Relaxed surfaces of Sc3B4O (Imm2)

Miller indices refer to the conventional cell with roughly a = 3.4 Å, b = 3.2 Å, c = 15.9 Å. A slab's termination, or an adsorbate's site, needn't be the most stable one. Unless it was free, the lattice is the bulk crystal's, which may come from another functional.

A (001) slab (16 B, 4 O and 12 Sc atoms), relaxed in r2SCAN with the first 18 atoms held:
32
Lattice="4.5726 0 0 0.3674 4.5578 0 0 0 32.5019" pbc="T T F"
Sc 0 0 11.879
Sc 2.47 2.279 11.879
B 2.286 0 12.855
B 0.184 2.279 12.855
B 1.235 1.139 13.587
B 3.705 3.418 13.587
Sc 3.521 1.139 14.837
Sc 1.419 3.418 14.837
O 2.286 0 16.251
O 0.184 2.279 16.251
Sc 1.235 1.139 17.695
Sc 3.705 3.418 17.695
B 3.521 1.139 18.928
B 1.419 3.418 18.928
B 0 0 19.664
B 2.47 2.279 19.664
Sc 2.286 0 20.68
Sc 0.184 2.279 20.68
O 3.705 3.418 8.632
Sc 3.521 1.139 9.144
Sc 1.419 3.418 9.144
B 1.235 1.139 10.062
B 3.705 3.418 10.14
B 2.278 0.008 10.949
B 0.192 2.27 10.949
B 4.565 0.008 21.616
B 2.478 2.27 21.616
B 1.419 3.418 22.423
B 3.521 1.139 22.49
Sc 1.235 1.139 23.417
Sc 3.705 3.418 23.417
O 1.419 3.418 23.934

A (001) slab (8 B, 2 O and 6 Sc atoms), relaxed in r2SCAN with the first 7 atoms held:
16
Lattice="3.1007 0 0 0 3.3607 0 0 0 31.0875" pbc="T T F"
Sc 0 0 11.879
B 1.55 1.68 12.855
B 0 1.68 13.587
Sc 1.55 0 14.837
O 1.55 1.68 16.251
Sc 0 1.68 17.695
B 1.55 0 18.928
O 0 1.68 8.61
Sc 1.55 0 9.103
B 0 1.68 10.128
B 1.55 1.68 10.955
B 0 0 19.688
Sc 1.55 1.68 20.665
B 0 0 21.626
B 1.55 0 22.463
Sc 0 1.68 23.379
